Relaxed structures: AgIn with Au on 2 of 10 Ag sites and Zn on 2 of 10 In sites

The cell and atoms relaxed within their starting symmetry. The learned potential PET-MAD chose the sites of any additives.

The crystal (Ag8Au2In8Zn2), relaxed in r2SCAN:
20
Lattice="9.1141 0.3415 -0.27 -3.1333 6.5728 -0.1622 -2.217 -1.0327 6.8281" pbc="T T T"
Ag 8.201 0.473 0.211
In 4.654 4.241 0.352
Zn 0.179 4.991 0.44
Ag 4.076 1.074 0.576
Ag 6.695 2.579 1.471
In 1.445 1.296 1.674
Zn 2.988 6.512 1.665
Au 2.152 3.993 1.842
Ag -2.166 5.079 1.959
Ag 0.42 6.203 2.858
In 4.346 2.576 3.08
In -0.247 3.375 3.335
Ag -0.851 0.527 3.405
In 3.227 5.374 4.163
In -2.416 5.377 4.819
In 3.744 0.918 5.49
Ag 0.613 1.779 5.569
Au 4.92 3.659 5.637
Ag 0.355 4.656 5.822
In -2.162 1.399 5.881
